Computed properties of Ba2Pd3P3 (Immm)

Ba2Pd3P3 was derived from Ba2Pd3As3 (Immm; itself a constructed crystal) by replacing As by P.

The DFT code relaxed the cell in r2SCAN, with the DFT code's soft PAW datasets, plane waves to 500 eV, Gaussian smearing of 0.1 eV. A copy was also relaxed with PBEsol and the machine-learned potential PET-OMat-S.

Computing times, on virtual CPUs of a shared Intel Xeon server
Method | k-points | One run
r2SCAN | 7×7×7 | 3.6 min on 2 CPUs
PBEsol | 7×7×7 | 3.8 min on 2 CPUs
PET-OMat-S | n/a | under 1 s on 1 CPU
One run is the wall time to compute the 16-atom cell from scratch, at fixed geometry with those k-points, plus any analysis of its bands, orbitals and charges, which differs between methods.

The formation energy's elemental references include orthorhombic P. The density of states is a broadened average over interpolated bands, and can be 20% or more from the value at the Fermi level itself.

The crystal is orthorhombic (Immm). Its primitive cell in extended XYZ format, in Å:
16
Lattice="-4.3119 0 0 0 4.4488 0 2.156 -2.2244 -17.3312" pbc="T T T"
P -2.156 2.224 -7.39
P 0 0 -9.941
P -2.156 2.224 -5.096
P 0 0 -12.236
P 0 2.224 -1.32
P -2.156 0 -16.011
Pd 0 0 0
Pd -2.156 2.224 0
Pd 0 2.224 -8.637
Pd -2.156 0 -8.694
Pd 0 2.224 -3.785
Pd -2.156 0 -13.546
Ba -2.156 2.224 -11.193
Ba 0 0 -6.138
Ba 0 2.224 -14.78
Ba -2.156 0 -2.551

Property | r2SCAN | PBEsol | PET-OMat-S
Formation energy (eV/atom) | −0.950 | −0.913 | −0.836
Volume per atom (Å³) | 20.78 | 19.99 | 21.13
Bulk modulus (GPa) | n/a | 96 | n/a
Density of states within 0.4 eV of E_F (states/eV per atom) | 0.34 | 0.38 | n/a
Shear modulus (GPa) | n/a | 43 | n/a
Debye temperature from elasticity (K) | n/a | 303 | n/a

It has no band gap in r2SCAN, and the states at the Fermi level are mainly P p and Pd d.

At 0 K, PET-OMat-S finds it unstable, with imaginary vibration at the zone centre (down to 37i cm⁻¹).